Relaxed crystal structures

Mn2InC (P63/mmc), relaxed in r2SCAN:
{"group": "P6_3/mmc", "cell": {"a": 3.017, "c": 13.061}, "sites": [["Mn", "4f", "1/3", "2/3", 0.0756], ["In", "2d", "1/3", "2/3", 0.75], ["C", "2a", 0, 0, 0]]}

Mo3Mn2C (P4132), relaxed in r2SCAN:
{"group": "P4_132", "cell": {"a": 6.841}, "sites": [["Mo", "12d", 0.125, 0.2089, 0.4589], ["Mn", "8c", 0.0716, 0.0716, 0.0716], ["C", "4a", 0.375, 0.375, 0.375]]}

W3Mn2C (P4132), relaxed in r2SCAN:
{"group": "P4_132", "cell": {"a": 6.829}, "sites": [["W", "12d", 0.125, 0.2077, 0.4577], ["Mn", "8c", 0.0713, 0.0713, 0.0713], ["C", "4a", 0.375, 0.375, 0.375]]}

Nb3Mn2C (P4132), relaxed in r2SCAN:
{"group": "P4_132", "cell": {"a": 7.097}, "sites": [["Nb", "12d", 0.125, 0.209, 0.459], ["Mn", "8c", 0.0744, 0.0744, 0.0744], ["C", "4a", 0.375, 0.375, 0.375]]}

NbMo2Mn2C (P41212), relaxed in r2SCAN:
{"group": "P4_12_12", "cell": {"a": 6.942, "c": 6.882}, "sites": [["Nb", "4a", 0.9591, 0.9591, 0], ["Mo", "8b", 0.8771, 0.7064, 0.3336], ["Mn", "8b", 0.8254, 0.5714, 0.9454], ["C", "4a", 0.3692, 0.3692, 0]]}

Tc3Mn2C (P4132), relaxed in r2SCAN:
{"group": "P4_132", "cell": {"a": 6.696}, "sites": [["Tc", "12d", 0.125, 0.2072, 0.4572], ["Mn", "8c", 0.0697, 0.0697, 0.0697], ["C", "4a", 0.375, 0.375, 0.375]]}

Mo3Mn2C (R3), relaxed in PBEsol:
{"group": "R3", "cell": {"a": 9.46, "c": 11.574}, "sites": [["Mo", "9b", 0.0085, 0.833, 0], ["Mo", "9b", 0.0571, 0.1932, 0.6102], ["Mo", "9b", 0.0953, 0.3518, 0.8263], ["Mo", "9b", 0.1902, 0.0492, 0.3801], ["Mn", "3a", 0, 0, 0.1924], ["Mn", "3a", 0, 0, 0.7993], ["Mn", "9b", 0.0438, 0.5966, 0.897], ["Mn", "9b", 0.1188, 0.7359, 0.4329], ["C", "3a", 0, 0, 0.4942], ["C", "9b", 0.0882, 0.4172, 0.6521]]}

Nb3Mo9Mn8C4 (R32), relaxed in r2SCAN:
{"group": "R32", "cell": {"a": 9.731, "c": 12.051}, "sites": [["Nb", "9d", 0.4174, 0, 0], ["Mo", "9e", 0.8351, 0, 0.5], ["Mo", "18f", 0.8592, 0.8058, 0.8895], ["Mn", "6c", 0, 0, 0.3006], ["Mn", "18f", 0.116, 0.7388, 0.9333], ["C", "3a", 0, 0, 0], ["C", "9e", 0.2493, 0, 0.5]]}

Mo3Mn2C (I4/mmm), relaxed in r2SCAN:
{"group": "I4/mmm", "cell": {"a": 2.983, "c": 18.272}, "sites": [["Mo", "2a", 0, 0, 0], ["Mo", "4e", 0, 0, 0.3863], ["Mn", "4e", 0, 0, 0.2097], ["C", "2b", 0, 0, 0.5]]}

Mo3Mn2C (P21), relaxed in r2SCAN:
{"group": "P2_1", "cell": {"a": 6.884, "b": 6.883, "c": 6.958, "beta": 90.6}, "sites": [["Mo", "2a", 0.0597, 0, 0.1998], ["Mo", "2a", 0.1843, 0.24, 0.9377], ["Mo", "2a", 0.1945, 0.5819, 0.1623], ["Mo", "2a", 0.3008, 0.4907, 0.5993], ["Mo", "2a", 0.3127, 0.8541, 0.4382], ["Mo", "2a", 0.4328, 0.1138, 0.6881], ["Mn", "2a", 0.0594, 0.1949, 0.5297], ["Mn", "2a", 0.1642, 0.8404, 0.8178], ["Mn", "2a", 0.4087, 0.2364, 0.2927], ["Mn", "2a", 0.4632, 0.932, 0.0575], ["C", "2a", 0.1271, 0.302, 0.2455], ["C", "2a", 0.254, 0.5505, 0.8789]]}
